Relaxed structures: monolayer PtTe2 on TiS2

The learned potential PET-MAD placed the sheet on the contact. DFT then relaxed the sheet and the contact's outer planes.

The sheet on a slab of the contact (Pt3S16Te6Ti8), relaxed in r2SCAN+rVV10:
33
Lattice="0 6.8565 0 -5.9379 -3.4282 0 0 0 28.6301" pbc="T T F"
S -4.948 -1.714 7.038
S -1.979 0 7.038
S -4.948 1.714 7.038
S -1.979 3.428 7.038
Ti -3.959 0 8.438
Ti -0.99 1.714 8.438
Ti -3.959 3.428 8.438
Ti -0.99 5.142 8.438
S -2.969 -1.714 9.836
S 0 0 9.836
S -2.969 1.714 9.836
S 0 3.428 9.836
S -4.946 -1.726 12.772
S -1.981 -0.009 12.759
S -4.95 1.709 12.771
S -1.986 3.415 12.772
Ti -3.961 3.419 14.137
Ti -3.951 -0.021 14.17
Ti -1.005 1.701 14.173
Ti -0.988 5.145 14.166
S -5.937 -0.01 15.534
S -2.97 1.707 15.583
S -2.971 5.134 15.583
S -0.007 6.844 15.582
Te -2.138 0.049 18.84
Te -4.115 3.484 18.842
Te -0.166 3.484 18.867
Pt -4.115 1.198 20.248
Pt -0.16 1.193 20.25
Pt -2.143 4.627 20.259
Te -4.123 -1.086 21.662
Te -2.14 2.336 21.661
Te -0.156 5.768 21.661

The sheet on a slab of the contact (Pt9S52Te18Ti26), relaxed in r2SCAN+rVV10:
105
Lattice="11.8758 0 0 -5.9379 10.2847 0 0 0 29.1857" pbc="T T F"
S 5.024 0.264 7.179
S 8.222 1.055 7.179
S -0.457 1.846 7.179
S 2.741 2.637 7.179
S 5.938 3.428 7.179
S 9.135 4.219 7.179
S 0.457 5.011 7.179
S 3.654 5.802 7.179
S 6.851 6.593 7.179
S -1.827 7.384 7.179
S 1.37 8.175 7.179
S 4.568 8.966 7.179
S -4.111 9.757 7.179
Ti 10.049 0.527 8.636
Ti 1.37 1.319 8.636
Ti 4.568 2.11 8.636
Ti 7.765 2.901 8.636
Ti -0.914 3.692 8.636
Ti 2.284 4.483 8.636
Ti 5.481 5.274 8.636
Ti -3.197 6.065 8.636
Ti 0 6.856 8.636
Ti 3.197 7.648 8.636
Ti 6.395 8.439 8.636
Ti -2.284 9.23 8.636
Ti 0.913 10.021 8.636
S 0 0 10.087
S 3.197 0.791 10.087
S 6.395 1.582 10.087
S 9.592 2.373 10.087
S 0.913 3.164 10.087
S 4.111 3.956 10.087
S 7.308 4.747 10.087
S -1.37 5.538 10.087
S 1.827 6.329 10.087
S 5.024 7.12 10.087
S -3.654 7.911 10.087
S -0.457 8.703 10.087
S 2.741 9.494 10.087
S 5.029 0.268 13.045
S 8.208 1.053 13.017
S -0.453 1.85 12.986
S 2.76 2.652 13.024
S 5.933 3.438 13.048
S 9.12 4.231 13.021
S 0.465 5.028 13.023
S 3.666 5.803 13.049
S 6.851 6.584 13.047
S -1.826 7.387 13.046
S 1.373 8.172 13.044
S 4.572 8.947 13.017
S -4.095 9.75 13.019
Ti 10.056 0.524 14.434
Ti 1.376 1.328 14.441
Ti -0.919 3.693 14.441
Ti 4.576 2.115 14.499
Ti 7.769 2.898 14.479
Ti 2.282 4.485 14.485
Ti 5.484 5.276 14.519
Ti -3.2 6.071 14.496
Ti -0.004 6.856 14.494
Ti 3.202 7.643 14.494
Ti 6.401 8.445 14.476
Ti -2.278 9.239 14.491
Ti 0.923 10.017 14.489
S 0.007 0.018 15.894
S 3.184 0.805 15.937
S 9.605 2.36 15.896
S 0.897 3.163 15.902
S -1.372 5.521 15.939
S 2.764 9.502 15.93
S 6.404 1.577 15.956
S 4.1 3.959 15.969
S 7.318 4.735 15.965
S 1.825 6.33 15.959
S 5.037 7.136 15.962
S -3.65 7.922 15.955
S -0.453 8.705 15.965
Te 1.632 2.983 19.272
Te 5.568 2.997 19.264
Te 9.523 3.002 19.273
Te -0.356 6.417 19.253
Te 3.597 6.407 19.264
Te 7.539 6.406 19.263
Te -2.35 9.83 19.254
Te 5.558 9.825 19.273
Te 1.599 9.851 19.257
Pt 1.611 0.691 20.663
Pt 5.562 0.702 20.663
Pt 9.521 0.703 20.664
Pt -0.36 4.132 20.663
Pt 3.595 4.13 20.684
Pt 7.545 4.131 20.682
Pt -2.346 7.55 20.659
Pt 5.568 7.549 20.681
Pt 1.614 7.561 20.662
Te -0.368 1.842 22.069
Te 3.582 1.837 22.08
Te 7.539 1.839 22.078
Te -2.339 5.268 22.076
Te 1.612 5.281 22.079
Te 5.571 5.27 22.099
Te -4.32 8.691 22.076
Te -0.37 8.699 22.065
Te 3.589 8.706 22.078
